Relaxed structures from a DFT study of these cases:
- MoF6 adsorbed on a full inhibitor layer of 3-hexyne (bound by hexyne → C6H9* + ½ H2; 2.8 per nm²) on bare TiN(100)
- the reaction MoF6 → MoF5* + F* at a full inhibitor layer of 3-hexyne (bound by hexyne → C6H9* + ½ H2; 2.8 per nm²) on bare TiN(100)
- MoF6 adsorbed on a full inhibitor layer of 3-hexyne (bound by hexyne → C6H9* + ½ H2; 2.8 per nm²), less one molecule per cell, on bare TiN(100)
- the reaction MoF6 → MoF5* + F* at a full inhibitor layer of 3-hexyne (bound by hexyne → C6H9* + ½ H2; 2.8 per nm²), less one molecule per cell, on bare TiN(100)

They can include metastable forms and reference structures, such as a clean host or a free molecule. Learned potentials proposed many of the starting structures, and made any amorphous part.

A slab (C30F6H45MoN80Ti80), relaxed in r2SCAN+rVV10 with the first 80 atoms held:
242
Lattice="13.3585 0 0 0 13.3585 0 0 0 25" pbc="T T F"
N 0 0 6
N 6.679 0 6
Ti 4.676 0.668 6
Ti 11.355 0.668 6
N 2.672 1.336 6
N 9.351 1.336 6
Ti 0.668 2.004 6
Ti 7.347 2.004 6
N 5.343 2.672 6
N 12.023 2.672 6
Ti 3.34 3.34 6
Ti 10.019 3.34 6
N 1.336 4.008 6
N 8.015 4.008 6
Ti 6.011 4.676 6
Ti 12.691 4.676 6
N 4.008 5.343 6
N 10.687 5.343 6
Ti 2.004 6.011 6
Ti 8.683 6.011 6
N 0 6.679 6
N 6.679 6.679 6
Ti 4.676 7.347 6
Ti 11.355 7.347 6
N 2.672 8.015 6
N 9.351 8.015 6
Ti 0.668 8.683 6
Ti 7.347 8.683 6
N 5.343 9.351 6
N 12.023 9.351 6
Ti 3.34 10.019 6
Ti 10.019 10.019 6
N 1.336 10.687 6
N 8.015 10.687 6
Ti 6.011 11.355 6
Ti 12.691 11.355 6
N 4.008 12.023 6
N 10.687 12.023 6
Ti 2.004 12.691 6
Ti 8.683 12.691 6
Ti 0 0 8.112
Ti 6.679 0 8.112
N 4.676 0.668 8.112
N 11.355 0.668 8.112
Ti 2.672 1.336 8.112
Ti 9.351 1.336 8.112
N 0.668 2.004 8.112
N 7.347 2.004 8.112
Ti 5.343 2.672 8.112
Ti 12.023 2.672 8.112
N 3.34 3.34 8.112
N 10.019 3.34 8.112
Ti 1.336 4.008 8.112
Ti 8.015 4.008 8.112
N 6.011 4.676 8.112
N 12.691 4.676 8.112
Ti 4.008 5.343 8.112
Ti 10.687 5.343 8.112
N 2.004 6.011 8.112
N 8.683 6.011 8.112
Ti 0 6.679 8.112
Ti 6.679 6.679 8.112
N 4.676 7.347 8.112
N 11.355 7.347 8.112
Ti 2.672 8.015 8.112
Ti 9.351 8.015 8.112
N 0.668 8.683 8.112
N 7.347 8.683 8.112
Ti 5.343 9.351 8.112
Ti 12.023 9.351 8.112
N 3.34 10.019 8.112
N 10.019 10.019 8.112
Ti 1.336 10.687 8.112
Ti 8.015 10.687 8.112
N 6.011 11.355 8.112
N 12.691 11.355 8.112
Ti 4.008 12.023 8.112
Ti 10.687 12.023 8.112
N 2.004 12.691 8.112
N 8.683 12.691 8.112
Ti 4.7 0.65 10.221
N 2.667 1.332 10.239
Ti 0.627 1.992 10.222
Ti 7.362 1.982 10.217
N 5.345 2.671 10.23
Ti 3.34 3.358 10.217
N 1.328 4.006 10.237
N 8.018 4.007 10.24
Ti 5.987 4.698 10.213
Ti 12.661 4.661 10.212
N 4 5.35 10.24
Ti 2.025 6.016 10.232
Ti 8.691 6.017 10.246
N 0.004 6.684 10.234
Ti 4.688 7.348 10.242
Ti 11.351 7.349 10.231
N 2.671 8.019 10.236
N 9.347 8.021 10.244
Ti 0.659 8.727 10.216
Ti 7.323 8.677 10.232
N 5.341 9.353 10.248
Ti 3.353 10.013 10.234
Ti 10.024 10.034 10.246
Ti 6.035 11.349 10.24
Ti 12.702 11.365 10.232
N 4.006 12.02 10.248
Ti 1.974 12.667 10.218
N 6.683 13.351 10.247
N 13.351 0.003 10.267
Ti 11.347 0.672 10.253
N 9.354 1.334 10.27
N 12.019 2.664 10.26
Ti 10.045 3.329 10.254
N 10.682 5.347 10.253
N 6.683 6.674 10.252
N 12.019 9.359 10.262
N 1.345 10.685 10.254
N 8.024 10.68 10.26
N 10.687 12.029 10.287
Ti 8.677 12.697 10.256
Ti 2.67 1.339 12.215
Ti 5.338 2.67 12.213
Ti 1.335 4.019 12.222
Ti 8.021 4.032 12.229
Ti 13.353 6.693 12.228
Ti 2.675 8.006 12.248
Ti 4.012 12.021 12.239
N 11.334 0.686 12.34
N 0.685 2.019 12.324
N 7.325 2.038 12.275
N 6.011 4.645 12.283
N 12.713 4.697 12.266
N 4.665 7.365 12.349
N 11.358 7.358 12.332
Ti 9.354 7.992 12.265
N 7.34 8.648 12.263
N 0.657 8.661 12.268
N 3.36 10.016 12.332
N 10.027 10.013 12.308
Ti 8.018 10.671 12.349
N 6.007 11.373 12.319
N 12.72 11.359 12.285
N 4.658 0.674 12.352
Ti 9.3 1.336 12.397
N 3.327 3.324 12.352
N 9.996 3.345 12.362
Ti 3.982 5.326 12.389
Ti 10.712 5.33 12.363
N 1.986 6.014 12.366
N 8.683 6.006 12.364
Ti 6.621 6.649 12.365
Ti 12.034 9.364 12.392
Ti 1.355 10.679 12.45
Ti 10.7 12.023 12.421
N 2.019 12.689 12.368
N 8.69 12.668 12.374
Ti 6.66 13.347 12.421
Ti 0.012 0.005 12.466
Ti 12.024 2.682 12.451
Ti 5.346 9.36 12.462
F 13.276 0.08 14.268
H 8.443 7.829 14.369
H 2.526 8.255 14.422
F 12.107 9.541 14.36
F 11.021 11.859 14.389
H 10.044 8.698 14.491
C 6.578 0.183 14.618
C 3.997 5.273 14.629
H 13.224 6.217 14.62
C 5.717 9.522 14.636
C 1.402 10.051 14.594
C 12.239 3.071 14.665
H 8.431 5.241 14.722
C 7.629 0.877 14.8
C 8.828 1.506 14.831
H 8.821 2.596 14.775
H 7.079 4.083 14.825
C 11.594 4.166 14.804
C 11.197 5.458 14.807
C 5.146 5.766 14.823
C 6.454 6.145 14.812
H 11.99 7.499 14.841
C 6.946 9.886 14.758
C 8.282 9.944 14.764
H 1.998 4.559 14.941
C 9.019 8.622 14.864
H 8.823 10.853 15.018
H 10.881 0.844 15.101
H 3.588 2.602 15.059
C 12.273 6.487 15.112
C 1.867 8.883 15.05
H 4.548 0.353 15.203
C 7.453 5.056 15.168
H 10.206 5.709 15.178
H 6.673 7.153 15.161
H 0.663 2.171 15.349
H 5.211 12.096 15.341
H 2.027 12.558 15.283
C 0.636 10.965 15.353
C 2.953 4.631 15.482
C 5.444 13.155 15.512
C 9.946 0.903 15.65
H 4.502 8.137 15.662
C 13.031 2.402 15.758
C 4.855 9.165 15.809
H 3.951 9.774 15.761
C 3.396 3.237 15.929
H 9.129 8.294 15.9
H 12.602 1.429 15.989
Mo 12.196 11.061 15.976
H 9.679 13.256 15.963
C 1.385 12.108 16.051
H 7.601 4.958 16.249
H 12.508 6.49 16.181
H 1.356 7.235 16.318
F 10.741 9.925 16.302
H 2.753 5.252 16.362
C 1.669 8.28 16.406
H 0.72 12.907 16.374
H 10.124 1.502 16.548
H 2.63 2.758 16.542
H 4.319 3.297 16.507
H 0.278 4.197 16.831
F 11.895 12.677 16.803
H 2.986 10.927 16.948
C 5.734 0.039 16.989
C 13.149 3.238 17.027
H 2.599 8.272 16.985
H 0.917 8.824 16.976
H 5.926 1.097 17.174
H 6.407 8.657 17.24
C 5.528 9.302 17.168
C 2.205 11.625 17.246
H 5.863 10.329 17.333
H 6.622 12.841 17.296
H 12.161 3.45 17.443
H 4.899 13.082 17.616
F 12.759 10.391 17.672
H 2.681 12.485 17.721
H 0.367 2.71 17.79
H 4.844 9.035 17.976
H 1.569 11.138 17.984

A slab (C24F6H36MoN80Ti80), relaxed in r2SCAN+rVV10 with the first 80 atoms held:
227
Lattice="13.3585 0 0 0 13.3585 0 0 0 25" pbc="T T F"
N 0 0 6
N 6.679 0 6
Ti 4.676 0.668 6
Ti 11.355 0.668 6
N 2.672 1.336 6
N 9.351 1.336 6
Ti 0.668 2.004 6
Ti 7.347 2.004 6
N 5.343 2.672 6
N 12.023 2.672 6
Ti 3.34 3.34 6
Ti 10.019 3.34 6
N 1.336 4.008 6
N 8.015 4.008 6
Ti 6.011 4.676 6
Ti 12.691 4.676 6
N 4.008 5.343 6
N 10.687 5.343 6
Ti 2.004 6.011 6
Ti 8.683 6.011 6
N 0 6.679 6
N 6.679 6.679 6
Ti 4.676 7.347 6
Ti 11.355 7.347 6
N 2.672 8.015 6
N 9.351 8.015 6
Ti 0.668 8.683 6
Ti 7.347 8.683 6
N 5.343 9.351 6
N 12.023 9.351 6
Ti 3.34 10.019 6
Ti 10.019 10.019 6
N 1.336 10.687 6
N 8.015 10.687 6
Ti 6.011 11.355 6
Ti 12.691 11.355 6
N 4.008 12.023 6
N 10.687 12.023 6
Ti 2.004 12.691 6
Ti 8.683 12.691 6
Ti 0 0 8.112
Ti 6.679 0 8.112
N 4.676 0.668 8.112
N 11.355 0.668 8.112
Ti 2.672 1.336 8.112
Ti 9.351 1.336 8.112
N 0.668 2.004 8.112
N 7.347 2.004 8.112
Ti 5.343 2.672 8.112
Ti 12.023 2.672 8.112
N 3.34 3.34 8.112
N 10.019 3.34 8.112
Ti 1.336 4.008 8.112
Ti 8.015 4.008 8.112
N 6.011 4.676 8.112
N 12.691 4.676 8.112
Ti 4.008 5.343 8.112
Ti 10.687 5.343 8.112
N 2.004 6.011 8.112
N 8.683 6.011 8.112
Ti 0 6.679 8.112
Ti 6.679 6.679 8.112
N 4.676 7.347 8.112
N 11.355 7.347 8.112
Ti 2.672 8.015 8.112
Ti 9.351 8.015 8.112
N 0.668 8.683 8.112
N 7.347 8.683 8.112
Ti 5.343 9.351 8.112
Ti 12.023 9.351 8.112
N 3.34 10.019 8.112
N 10.019 10.019 8.112
Ti 1.336 10.687 8.112
Ti 8.015 10.687 8.112
N 6.011 11.355 8.112
N 12.691 11.355 8.112
Ti 4.008 12.023 8.112
Ti 10.687 12.023 8.112
N 2.004 12.691 8.112
N 8.683 12.691 8.112
N 6.677 0 10.241
N 13.347 0.003 10.241
Ti 4.704 0.661 10.216
Ti 11.334 0.69 10.245
N 2.673 1.335 10.235
Ti 0.647 2.016 10.214
Ti 7.369 1.985 10.224
N 5.352 2.676 10.234
Ti 10.042 3.336 10.234
Ti 3.349 3.36 10.215
N 1.335 4.016 10.237
N 8.016 4.007 10.24
Ti 5.996 4.704 10.216
Ti 12.665 4.677 10.218
N 4.003 5.351 10.242
Ti 2.018 6.03 10.23
Ti 8.687 6.013 10.247
Ti 4.695 7.349 10.232
Ti 11.365 7.328 10.226
N 9.345 8.013 10.25
Ti 7.317 8.68 10.236
N 5.343 9.355 10.248
Ti 3.354 9.998 10.222
Ti 10.013 10.019 10.245
Ti 12.702 11.335 10.221
Ti 6.035 11.351 10.232
N 4.013 12.02 10.237
Ti 1.99 12.671 10.213
Ti 8.653 12.695 10.228
N 9.353 1.334 10.254
N 12.025 2.671 10.252
N 10.678 5.339 10.257
N 0.006 6.685 10.271
N 6.686 6.677 10.255
N 2.672 8.019 10.265
Ti 0.648 8.727 10.315
N 12.007 9.345 10.262
N 1.347 10.689 10.268
N 8.02 10.679 10.255
N 10.683 12.028 10.251
Ti 0.001 0.011 12.229
Ti 2.675 1.344 12.213
Ti 5.341 2.665 12.223
Ti 1.354 4.002 12.226
Ti 8.014 4.018 12.226
Ti 9.332 7.996 12.247
Ti 4.021 12.042 12.223
Ti 10.681 12.033 12.245
N 4.663 0.676 12.344
N 0.692 1.999 12.326
N 7.341 2.035 12.303
N 9.994 3.318 12.322
N 6.019 4.643 12.302
N 12.715 4.693 12.31
N 2.011 6.002 12.309
N 11.331 7.306 12.289
N 4.673 7.374 12.336
N 0.646 8.719 12.345
N 7.349 8.658 12.321
N 3.372 10.03 12.272
N 9.999 10.021 12.344
N 6.006 11.388 12.312
N 12.669 11.396 12.308
N 2.014 12.729 12.348
N 8.685 12.673 12.32
Ti 6.676 0.017 12.396
N 11.36 0.666 12.368
Ti 9.329 1.325 12.376
Ti 12.041 2.681 12.378
N 3.339 3.325 12.365
Ti 4.004 5.31 12.381
Ti 10.687 5.31 12.438
N 8.683 5.999 12.387
Ti 13.337 6.612 12.363
Ti 6.633 6.663 12.405
Ti 2.751 7.994 12.35
Ti 11.991 9.368 12.406
Ti 7.996 10.684 12.371
Ti 5.358 9.383 12.46
Ti 1.354 10.716 12.455
F 0.162 7.03 14.304
F 2.365 8.167 14.292
F 11.858 8.842 14.346
Mo 0.523 9.115 14.425
F 1.902 10.648 14.384
C 6.665 0.249 14.636
C 3.915 5.348 14.647
C 12.461 2.8 14.681
C 10.766 4.814 14.723
C 6.337 6.357 14.739
H 8.865 8.427 14.743
C 5.481 9.62 14.677
C 7.846 0.67 14.819
C 9.162 1.032 14.793
C 11.628 3.724 14.787
H 9.726 4.481 14.774
H 1.814 5.047 14.766
C 5.05 5.865 14.789
C 6.672 10.064 14.792
C 7.979 10.408 14.801
H 10.083 12.413 14.788
H 4.381 1.782 14.852
H 7.433 4.485 14.89
H 13.188 0.823 15.014
H 9.384 2.075 15.028
H 6.42 7.419 14.986
F 13.023 10.719 15.042
H 8.201 11.455 15.003
H 4.794 12.645 15.021
H 11.205 0.392 15.059
H 1.026 2.081 15.119
H 10.02 9.727 15.101
H 8.395 5.941 15.226
C 10.204 0.033 15.273
H 10.579 6.895 15.349
C 9.001 9.389 15.263
C 13.345 1.846 15.387
C 2.706 4.92 15.396
C 7.417 5.483 15.354
C 5.467 0.009 15.499
H 2.8 3.843 15.591
C 11.05 5.969 15.683
H 4.167 8.294 15.679
H 3.633 9.935 15.683
C 4.706 1.305 15.784
H 12.115 6.172 15.758
C 4.527 9.318 15.8
H 5.336 2.019 16.316
F 0.803 8.802 16.304
H 8.883 9.161 16.328
H 10.133 13.198 16.348
H 3.817 1.107 16.387
H 7.26 5.317 16.425
H 5.774 12.909 16.444
H 2.314 6.743 16.498
C 2.486 5.685 16.699
H 10.672 5.741 16.685
C 13.176 1.87 16.903
H 12.155 1.604 17.179
H 1.608 5.299 17.222
C 5.136 9.5 17.184
H 0.022 2.87 17.289
H 5.993 8.836 17.323
H 5.486 10.525 17.33
H 0.499 1.163 17.378
H 3.354 5.585 17.354
H 4.4 9.277 17.958

A slab (C24F6H36MoN80Ti80), relaxed in r2SCAN+rVV10 with the first 80 atoms held:
227
Lattice="13.3585 0 0 0 13.3585 0 0 0 25" pbc="T T F"
N 0 0 6
N 6.679 0 6
Ti 4.676 0.668 6
Ti 11.355 0.668 6
N 2.672 1.336 6
N 9.351 1.336 6
Ti 0.668 2.004 6
Ti 7.347 2.004 6
N 5.343 2.672 6
N 12.023 2.672 6
Ti 3.34 3.34 6
Ti 10.019 3.34 6
N 1.336 4.008 6
N 8.015 4.008 6
Ti 6.011 4.676 6
Ti 12.691 4.676 6
N 4.008 5.343 6
N 10.687 5.343 6
Ti 2.004 6.011 6
Ti 8.683 6.011 6
N 0 6.679 6
N 6.679 6.679 6
Ti 4.676 7.347 6
Ti 11.355 7.347 6
N 2.672 8.015 6
N 9.351 8.015 6
Ti 0.668 8.683 6
Ti 7.347 8.683 6
N 5.343 9.351 6
N 12.023 9.351 6
Ti 3.34 10.019 6
Ti 10.019 10.019 6
N 1.336 10.687 6
N 8.015 10.687 6
Ti 6.011 11.355 6
Ti 12.691 11.355 6
N 4.008 12.023 6
N 10.687 12.023 6
Ti 2.004 12.691 6
Ti 8.683 12.691 6
Ti 0 0 8.112
Ti 6.679 0 8.112
N 4.676 0.668 8.112
N 11.355 0.668 8.112
Ti 2.672 1.336 8.112
Ti 9.351 1.336 8.112
N 0.668 2.004 8.112
N 7.347 2.004 8.112
Ti 5.343 2.672 8.112
Ti 12.023 2.672 8.112
N 3.34 3.34 8.112
N 10.019 3.34 8.112
Ti 1.336 4.008 8.112
Ti 8.015 4.008 8.112
N 6.011 4.676 8.112
N 12.691 4.676 8.112
Ti 4.008 5.343 8.112
Ti 10.687 5.343 8.112
N 2.004 6.011 8.112
N 8.683 6.011 8.112
Ti 0 6.679 8.112
Ti 6.679 6.679 8.112
N 4.676 7.347 8.112
N 11.355 7.347 8.112
Ti 2.672 8.015 8.112
Ti 9.351 8.015 8.112
N 0.668 8.683 8.112
N 7.347 8.683 8.112
Ti 5.343 9.351 8.112
Ti 12.023 9.351 8.112
N 3.34 10.019 8.112
N 10.019 10.019 8.112
Ti 1.336 10.687 8.112
Ti 8.015 10.687 8.112
N 6.011 11.355 8.112
N 12.691 11.355 8.112
Ti 4.008 12.023 8.112
Ti 10.687 12.023 8.112
N 2.004 12.691 8.112
N 8.683 12.691 8.112
N 6.677 0 10.241
N 13.347 0.003 10.241
Ti 4.704 0.661 10.216
Ti 11.334 0.69 10.244
N 2.673 1.335 10.235
Ti 0.647 2.016 10.213
Ti 7.368 1.985 10.225
N 5.352 2.676 10.234
Ti 10.042 3.336 10.233
Ti 3.349 3.36 10.215
N 1.335 4.016 10.238
N 8.016 4.007 10.24
Ti 5.995 4.704 10.216
Ti 12.664 4.677 10.217
N 4.003 5.351 10.241
Ti 2.019 6.03 10.231
Ti 8.688 6.013 10.247
Ti 4.694 7.348 10.232
Ti 11.365 7.329 10.226
N 9.345 8.013 10.25
Ti 7.317 8.681 10.236
N 5.343 9.355 10.248
Ti 3.354 9.996 10.223
Ti 10.013 10.019 10.245
Ti 12.701 11.335 10.221
Ti 6.035 11.352 10.231
N 4.012 12.02 10.237
Ti 1.99 12.671 10.213
Ti 8.653 12.695 10.228
N 9.353 1.334 10.253
N 12.026 2.671 10.251
N 10.678 5.339 10.257
N 0.006 6.685 10.27
N 6.687 6.677 10.255
N 2.671 8.019 10.267
Ti 0.648 8.727 10.32
N 12.008 9.345 10.263
N 1.347 10.689 10.267
N 8.021 10.679 10.255
N 10.683 12.028 10.25
Ti 0 0.012 12.229
Ti 2.675 1.343 12.213
Ti 5.341 2.666 12.224
Ti 1.353 4.002 12.226
Ti 8.015 4.018 12.226
Ti 9.333 7.995 12.246
Ti 4.021 12.041 12.222
Ti 10.68 12.033 12.246
N 4.663 0.677 12.345
N 0.693 1.999 12.326
N 7.342 2.035 12.302
N 9.994 3.318 12.323
N 6.02 4.644 12.301
N 12.715 4.692 12.309
N 2.009 6 12.316
N 11.331 7.306 12.289
N 4.673 7.374 12.336
N 0.647 8.722 12.349
N 7.349 8.658 12.32
N 3.373 10.031 12.274
N 9.997 10.022 12.345
N 6.006 11.389 12.312
N 12.669 11.397 12.308
N 2.014 12.729 12.348
N 8.684 12.673 12.318
Ti 6.674 0.019 12.394
N 11.36 0.666 12.366
Ti 9.33 1.325 12.373
Ti 12.042 2.68 12.379
N 3.339 3.325 12.362
Ti 4.003 5.311 12.385
Ti 10.688 5.307 12.436
N 8.684 5.999 12.387
Ti 13.335 6.61 12.359
Ti 6.635 6.662 12.401
Ti 2.752 7.994 12.354
Ti 11.99 9.368 12.411
Ti 1.354 10.72 12.445
Ti 7.996 10.683 12.371
Ti 5.356 9.383 12.455
F 0.14 7.033 14.302
F 2.353 8.163 14.295
F 11.841 8.85 14.351
Mo 0.508 9.112 14.424
F 1.891 10.64 14.378
C 6.67 0.269 14.637
C 3.939 5.359 14.633
C 12.454 2.787 14.676
C 10.777 4.814 14.732
H 8.874 8.436 14.74
C 5.474 9.619 14.677
H 10.071 12.381 14.749
C 7.858 0.671 14.815
C 9.178 1.011 14.787
C 11.632 3.722 14.789
H 9.735 4.486 14.772
C 5.079 5.868 14.79
C 6.361 6.361 14.751
C 6.665 10.063 14.791
C 7.97 10.41 14.798
H 4.402 1.834 14.851
H 7.463 4.497 14.913
H 11.214 0.339 15.04
H 13.177 0.805 14.99
H 9.422 2.052 15.014
H 6.44 7.428 14.977
F 13.016 10.724 15.039
H 8.188 11.459 14.995
H 4.786 12.698 15.042
H 2.44 3.955 15.115
H 1.901 5.627 15.067
H 10.014 9.744 15.11
H 1.005 2.06 15.162
H 8.423 5.96 15.226
C 10.207 13.35 15.249
H 10.624 6.905 15.339
C 8.997 9.397 15.265
C 13.317 1.819 15.39
C 2.723 4.982 15.395
C 7.448 5.5 15.366
C 5.473 0.054 15.509
C 11.061 5.97 15.692
H 4.165 8.288 15.681
H 3.617 9.924 15.667
C 4.737 1.367 15.785
H 12.127 6.147 15.8
C 4.515 9.317 15.795
H 5.389 2.08 16.293
F 0.759 8.779 16.299
H 8.873 9.164 16.328
H 10.135 13.139 16.321
H 3.856 1.195 16.407
H 7.299 5.346 16.44
H 5.778 12.96 16.458
H 10.647 5.756 16.683
C 13.099 1.809 16.9
C 2.884 5.084 16.909
H 12.07 1.539 17.137
H 3.127 6.11 17.189
C 5.115 9.518 17.181
H 13.294 2.798 17.316
H 3.684 4.43 17.261
H 5.975 8.861 17.334
H 5.457 10.547 17.316
H 0.405 1.088 17.379
H 1.958 4.807 17.415
H 4.375 9.301 17.954

A slab (C24F6H36MoN80Ti80), relaxed in r2SCAN+rVV10 with the first 80 atoms held:
227
Lattice="13.3585 0 0 0 13.3585 0 0 0 25" pbc="T T F"
N 0 0 6
N 6.679 0 6
Ti 4.676 0.668 6
Ti 11.355 0.668 6
N 2.672 1.336 6
N 9.351 1.336 6
Ti 0.668 2.004 6
Ti 7.347 2.004 6
N 5.343 2.672 6
N 12.023 2.672 6
Ti 3.34 3.34 6
Ti 10.019 3.34 6
N 1.336 4.008 6
N 8.015 4.008 6
Ti 6.011 4.676 6
Ti 12.691 4.676 6
N 4.008 5.343 6
N 10.687 5.343 6
Ti 2.004 6.011 6
Ti 8.683 6.011 6
N 0 6.679 6
N 6.679 6.679 6
Ti 4.676 7.347 6
Ti 11.355 7.347 6
N 2.672 8.015 6
N 9.351 8.015 6
Ti 0.668 8.683 6
Ti 7.347 8.683 6
N 5.343 9.351 6
N 12.023 9.351 6
Ti 3.34 10.019 6
Ti 10.019 10.019 6
N 1.336 10.687 6
N 8.015 10.687 6
Ti 6.011 11.355 6
Ti 12.691 11.355 6
N 4.008 12.023 6
N 10.687 12.023 6
Ti 2.004 12.691 6
Ti 8.683 12.691 6
Ti 0 0 8.112
Ti 6.679 0 8.112
N 4.676 0.668 8.112
N 11.355 0.668 8.112
Ti 2.672 1.336 8.112
Ti 9.351 1.336 8.112
N 0.668 2.004 8.112
N 7.347 2.004 8.112
Ti 5.343 2.672 8.112
Ti 12.023 2.672 8.112
N 3.34 3.34 8.112
N 10.019 3.34 8.112
Ti 1.336 4.008 8.112
Ti 8.015 4.008 8.112
N 6.011 4.676 8.112
N 12.691 4.676 8.112
Ti 4.008 5.343 8.112
Ti 10.687 5.343 8.112
N 2.004 6.011 8.112
N 8.683 6.011 8.112
Ti 0 6.679 8.112
Ti 6.679 6.679 8.112
N 4.676 7.347 8.112
N 11.355 7.347 8.112
Ti 2.672 8.015 8.112
Ti 9.351 8.015 8.112
N 0.668 8.683 8.112
N 7.347 8.683 8.112
Ti 5.343 9.351 8.112
Ti 12.023 9.351 8.112
N 3.34 10.019 8.112
N 10.019 10.019 8.112
Ti 1.336 10.687 8.112
Ti 8.015 10.687 8.112
N 6.011 11.355 8.112
N 12.691 11.355 8.112
Ti 4.008 12.023 8.112
Ti 10.687 12.023 8.112
N 2.004 12.691 8.112
N 8.683 12.691 8.112
N 13.355 -0.001 10.239
Ti 4.698 0.632 10.214
Ti 11.33 0.688 10.243
N 2.673 1.335 10.234
N 9.351 1.334 10.249
Ti 0.646 2.013 10.216
Ti 7.364 1.98 10.229
N 5.351 2.668 10.239
Ti 10.042 3.339 10.235
Ti 3.354 3.359 10.215
N 1.335 4.012 10.234
N 8.017 4.006 10.241
Ti 6 4.706 10.216
Ti 12.663 4.678 10.212
N 4.006 5.35 10.24
Ti 2.02 6.023 10.223
Ti 8.689 6.018 10.247
N 0.003 6.675 10.25
Ti 4.695 7.348 10.23
Ti 11.362 7.34 10.231
Ti 7.318 8.686 10.243
Ti 3.357 10.025 10.239
Ti 10.016 10.015 10.245
Ti 12.698 11.334 10.208
Ti 6.006 11.367 10.243
N 10.681 12.026 10.245
Ti 2.02 12.659 10.212
Ti 8.649 12.689 10.236
N 6.679 -0.001 10.251
N 12.025 2.671 10.253
N 10.679 5.345 10.26
N 6.688 6.681 10.256
N 2.684 8.02 10.257
N 9.346 8.016 10.254
Ti 0.655 8.71 10.309
N 12.013 9.348 10.258
N 5.34 9.358 10.258
N 1.342 10.687 10.255
N 8.01 10.681 10.263
N 4.009 12.019 10.267
Ti 0.002 0.022 12.215
Ti 2.675 1.349 12.207
Ti 5.344 2.674 12.227
Ti 1.352 3.997 12.221
Ti 8.014 4.013 12.227
Ti 10.674 12.024 12.237
N 4.667 0.683 12.316
N 0.693 1.996 12.331
N 7.343 2.036 12.297
N 10 3.321 12.332
N 6.022 4.643 12.305
N 12.713 4.694 12.284
N 2.012 5.998 12.301
N 11.336 7.335 12.341
N 4.673 7.371 12.321
Ti 9.344 8.011 12.255
N 0.689 8.646 12.259
N 7.349 8.659 12.327
N 3.346 10.03 12.313
N 9.996 10.026 12.336
N 6.004 11.394 12.317
N 12.671 11.391 12.298
N 1.988 12.73 12.298
N 8.687 12.669 12.323
Ti 6.673 0.029 12.449
N 11.367 0.665 12.359
Ti 9.349 1.324 12.353
Ti 12.045 2.681 12.38
N 3.339 3.324 12.364
Ti 4.012 5.301 12.375
Ti 10.681 5.303 12.427
N 8.685 6.001 12.386
Ti 13.326 6.633 12.357
Ti 6.645 6.659 12.406
Ti 2.739 7.987 12.357
Ti 12.058 9.361 12.45
Ti 1.303 10.666 12.445
Ti 8 10.681 12.383
Ti 5.358 9.376 12.455
Ti 3.996 12.039 12.524
F 0.087 6.849 14.333
F 2.459 8.047 14.318
Mo 0.57 8.868 14.294
F 3.859 12.115 14.316
F 1.205 10.806 14.446
F 11.998 9.527 14.461
C 3.924 5.333 14.641
C 6.85 0.399 14.665
C 12.478 2.858 14.673
C 10.764 4.852 14.735
C 6.336 6.364 14.736
H 8.775 8.363 14.728
C 5.456 9.622 14.68
H 10.13 12.277 14.718
C 8.08 0.725 14.797
C 9.405 0.968 14.806
H 4.226 1.381 14.76
C 11.643 3.782 14.795
H 9.729 4.502 14.772
H 1.826 5.023 14.758
C 5.052 5.863 14.783
C 6.65 10.045 14.79
C 7.965 10.37 14.779
H 11.397 0.14 14.948
H 7.438 4.495 14.89
H 13.271 0.902 14.985
H 9.747 1.992 14.963
H 6.409 7.426 14.991
H 8.204 11.413 14.988
H 9.988 9.62 15.072
H 1.04 2.198 15.206
H 8.393 5.955 15.226
H 10.685 6.98 15.244
C 8.958 9.32 15.243
C 10.375 13.231 15.206
C 13.356 1.914 15.403
C 2.72 4.882 15.381
C 7.417 5.494 15.353
H 2.822 3.801 15.545
H 3.538 9.957 15.515
H 5.314 2.479 15.638
C 4.822 1.501 15.668
C 11.012 6.032 15.677
C 5.838 0.365 15.785
H 4.163 8.354 15.773
C 4.448 9.408 15.77
H 5.307 12.774 15.761
H 12.068 6.141 15.909
F 0.612 8.794 16.208
H 8.841 9.096 16.309
H 10.341 13.023 16.28
H 7.258 5.327 16.423
H 4.136 1.494 16.519
H 2.335 6.671 16.536
H 10.47 5.888 16.616
H 6.354 0.442 16.748
C 2.5 5.607 16.706
C 13.099 1.876 16.905
H 12.073 1.569 17.113
C 4.951 9.819 17.148
H 1.621 5.208 17.216
H 5.219 10.878 17.166
H 13.246 2.867 17.339
H 0.418 1.176 17.395
H 3.367 5.485 17.359
H 5.838 9.246 17.427
H 4.181 9.649 17.902
